Relaxed structures: Pm-3m LaAlO3(110) on Pm-3m Ca3SnO(110)

3 cells of LaAlO3(110) on 2 of Ca3SnO(110), with [1-11] along [1-10]; the film is strained by +4.0% and +4.0% in the plane and −1.7% along its normal. The learned potential PET-MAD placed the film on the substrate, for up to three pairs of terminations. DFT then relaxed up to 6 Å on each side of the interface, with the rest of the substrate held and the rest of the film rigid, and the same atoms of each slab alone.

The interface (21 Al, 42 Ca, 21 La, 77 O and 14 Sn atoms), relaxed in r2SCAN+rVV10:
175
Lattice="0 6.8006 0 -9.6175 0 0 0 0 56" pbc="T T F"
Ca -7.22 5.445 6.755
Ca -2.411 5.445 6.755
Ca -4.812 3.309 8.064
Ca -0.003 3.309 8.064
O -7.22 3.603 8.108
O -2.411 3.603 8.108
Sn -4.813 6.731 8.16
Sn -0.004 6.731 8.16
Ca -7.214 1.62 9.596
Ca -2.405 1.62 9.596
Ca -7.214 5.021 9.939
Ca -2.405 5.021 9.939
Ca -4.81 0.031 11.502
Ca -0.001 0.031 11.502
Sn -4.811 3.364 11.519
Sn -0.003 3.364 11.519
O -7.216 6.799 11.532
O -2.408 6.799 11.532
Ca -7.213 1.7 13.19
Ca -2.404 1.7 13.19
Ca -7.213 5.101 13.19
Ca -2.404 5.101 13.19
Sn -4.809 0 14.89
Sn 0 0 14.89
O -7.213 3.4 14.89
Ca -4.809 3.4 14.89
O -2.404 3.4 14.89
Ca 0 3.4 14.89
Ca -7.213 1.7 16.59
Ca -2.404 1.7 16.59
Ca -7.213 5.101 16.59
Ca -2.404 5.101 16.59
O -7.213 0 18.291
Ca -4.809 0 18.291
O -2.404 0 18.291
Ca 0 0 18.291
Sn -4.809 3.4 18.291
Sn 0 3.4 18.291
Ca -7.213 1.7 19.991
Ca -2.404 1.7 19.991
Ca -7.213 5.101 19.991
Ca -2.404 5.101 19.991
Sn -4.809 0 21.691
Sn 0 0 21.691
O -7.213 3.4 21.691
Ca -4.809 3.4 21.691
O -2.404 3.4 21.691
Ca 0 3.4 21.691
Ca -7.213 1.7 23.391
Ca -2.404 1.7 23.391
Ca -7.213 5.101 23.391
Ca -2.404 5.101 23.391
Ca -4.823 0.019 25.086
Ca -0.015 0.049 25.101
Sn -4.803 3.365 25.086
Sn -0.036 3.372 25.07
O -7.207 6.775 25.06
O -2.446 6.791 25.104
Ca -7.23 4.908 26.549
Ca -2.418 4.979 26.666
Ca -7.196 1.657 26.983
Ca -2.482 1.698 26.975
Sn -0.045 0.036 28.343
O -7.271 3.493 28.365
O -2.429 3.595 28.542
Sn -4.868 0.029 28.657
Ca -0.077 3.176 28.811
Ca -4.793 3.243 29.034
Ca -7.334 5.371 29.45
Ca -2.348 5.54 29.711
O -0.207 2.886 31.226
O -4.675 3.495 31.413
O -8.096 5.278 31.467
La -9.186 0.538 31.731
O -1.546 5.851 31.788
Al -8.714 3.818 32.271
La -2.402 3.352 32.522
O -3.779 1.267 32.618
Al -5.44 2.259 32.594
O -7.15 3.046 32.62
La -5.818 5.395 32.599
Al -2.577 0.008 32.805
O -6.14 0.863 33.674
O -1.353 0.988 33.68
O -3.348 5.528 33.733
O -0.077 3.54 33.787
O -4.914 3.32 34.007
O -7.978 5.611 33.986
O -2.407 3.259 35.033
Al -7.152 0.007 35.099
Al -0.715 2.22 35.075
La -7.231 3.354 35.15
O -8.685 1.219 35.21
Al -3.996 4.48 35.191
La -0.538 5.634 35.198
La -4.057 1.142 35.252
O -5.589 5.581 35.277
O -1.52 1.104 36.419
O -6.294 1.153 36.389
O -9.589 3.439 36.418
O -3.112 5.624 36.421
O -4.67 3.359 36.546
O -7.994 5.722 36.533
La -8.763 1.097 37.778
O -3.954 1.097 37.778
Al -5.557 2.231 37.778
O -7.16 3.364 37.778
La -2.351 3.364 37.778
Al -8.763 4.497 37.778
La -5.557 5.631 37.778
O -0.748 5.631 37.778
Al -2.351 6.764 37.778
O -6.358 1.097 39.09
O -1.549 1.097 39.09
O -9.564 3.364 39.09
O -4.755 3.364 39.09
O -7.961 5.631 39.09
O -3.152 5.631 39.09
O -8.763 1.097 40.402
La -3.954 1.097 40.402
Al -0.748 2.231 40.402
La -7.16 3.364 40.402
O -2.351 3.364 40.402
Al -3.954 4.497 40.402
O -5.557 5.631 40.402
La -0.748 5.631 40.402
Al -7.16 6.764 40.402
O -6.358 1.097 41.714
O -1.549 1.097 41.714
O -9.564 3.364 41.714
O -4.755 3.364 41.714
O -7.961 5.631 41.714
O -3.152 5.631 41.714
La -8.763 1.097 43.026
O -3.954 1.097 43.026
Al -5.557 2.231 43.026
O -7.16 3.364 43.026
La -2.351 3.364 43.026
Al -8.763 4.497 43.026
La -5.557 5.631 43.026
O -0.748 5.631 43.026
Al -2.351 6.764 43.026
O -1.464 1.213 44.218
O -4.67 3.48 44.218
O -7.876 5.747 44.218
O -6.294 1.185 44.451
O -9.499 3.451 44.451
O -3.088 5.718 44.451
La -3.993 1.049 45.64
La -7.199 3.316 45.64
La -0.787 5.583 45.64
O -8.735 1.136 45.67
Al -0.751 2.224 45.663
O -2.323 3.402 45.67
Al -3.957 4.49 45.663
O -5.529 5.669 45.67
Al -7.162 6.757 45.663
O -1.638 0.967 46.717
O -4.843 3.234 46.717
O -8.049 5.501 46.717
O -6.439 0.979 47.235
O -0.028 3.246 47.235
O -3.233 5.513 47.235
Al -2.274 0.071 48.156
O -3.962 1.087 48.195
Al -5.48 2.338 48.156
O -7.168 3.353 48.195
Al -8.686 4.605 48.156
O -0.756 5.62 48.195
La -8.886 0.92 48.337
La -2.474 3.187 48.337
La -5.68 5.454 48.337
O -1.427 1.271 49.26
O -4.633 3.538 49.26
O -7.838 5.805 49.26

The strained slab of Pm-3m LaAlO3(110) alone (21 Al, 21 La and 63 O atoms), relaxed in r2SCAN+rVV10:
105
Lattice="0 6.8006 0 -9.6175 0 0 0 0 32" pbc="T T F"
O -0.271 2.601 7.075
O -8.179 5.271 7.08
O -4.666 3.595 7.274
O -1.471 5.823 7.625
Al -8.771 3.751 7.834
La -9.138 0.416 7.88
O -3.868 1.213 8.115
La -2.392 3.443 8.055
La -5.95 5.31 8.174
Al -5.443 2.278 8.323
O -7.175 3.048 8.262
Al -2.651 6.792 8.456
O -6.219 0.822 9.252
O -3.484 5.547 9.392
O -1.53 0.982 9.46
O -0.071 3.556 9.476
O -8.074 5.676 9.628
O -5.014 3.231 9.795
Al -0.809 2.234 10.743
O -2.436 3.335 10.706
O -8.765 1.225 10.8
La -7.352 3.366 10.804
Al -7.21 6.797 10.768
La -4.095 1.134 10.911
Al -4.074 4.478 10.85
La -0.709 5.565 10.89
O -5.692 5.564 10.958
O -6.369 1.172 12.032
O -1.591 1.138 12.127
O -0.039 3.425 12.104
O -3.174 5.664 12.068
O -8.089 5.728 12.194
O -4.687 3.389 12.267
La -8.842 1.096 13.447
O -4.034 1.096 13.447
Al -5.637 2.23 13.447
O -7.239 3.363 13.447
La -2.431 3.363 13.447
Al -8.842 4.497 13.447
La -5.637 5.63 13.447
O -0.828 5.63 13.447
Al -2.431 6.763 13.447
O -6.438 1.096 14.76
O -1.629 1.096 14.76
O -4.835 3.363 14.76
O -0.026 3.363 14.76
O -8.041 5.63 14.76
O -3.232 5.63 14.76
O -8.842 1.096 16.072
La -4.034 1.096 16.072
Al -0.828 2.23 16.072
La -7.239 3.363 16.072
O -2.431 3.363 16.072
Al -4.034 4.497 16.072
O -5.637 5.63 16.072
La -0.828 5.63 16.072
Al -7.239 6.763 16.072
O -6.438 1.096 17.384
O -1.629 1.096 17.384
O -4.835 3.363 17.384
O -0.026 3.363 17.384
O -8.041 5.63 17.384
O -3.232 5.63 17.384
La -8.842 1.096 18.696
O -4.034 1.096 18.696
Al -5.637 2.23 18.696
O -7.239 3.363 18.696
La -2.431 3.363 18.696
Al -8.842 4.497 18.696
La -5.637 5.63 18.696
O -0.828 5.63 18.696
Al -2.431 6.763 18.696
O -1.544 1.212 19.887
O -4.75 3.479 19.887
O -7.955 5.746 19.887
O -6.373 1.184 20.121
O -9.579 3.451 20.121
O -3.168 5.718 20.121
La -4.073 1.049 21.31
O -8.815 1.135 21.339
Al -0.831 2.223 21.332
La -7.279 3.316 21.31
O -2.403 3.402 21.339
Al -4.036 4.49 21.332
La -0.867 5.582 21.31
O -5.609 5.668 21.339
Al -7.242 6.756 21.332
O -1.718 0.966 22.387
O -4.923 3.233 22.387
O -8.129 5.5 22.387
O -6.519 0.979 22.905
O -0.107 3.246 22.905
O -3.313 5.512 22.905
Al -2.354 0.07 23.825
Al -5.56 2.337 23.825
Al -8.766 4.604 23.825
O -4.042 1.086 23.864
O -7.248 3.353 23.864
O -0.836 5.62 23.864
La -8.966 0.92 24.007
La -2.554 3.186 24.007
La -5.76 5.453 24.007
O -1.507 1.27 24.929
O -4.713 3.537 24.929
O -7.918 5.804 24.929
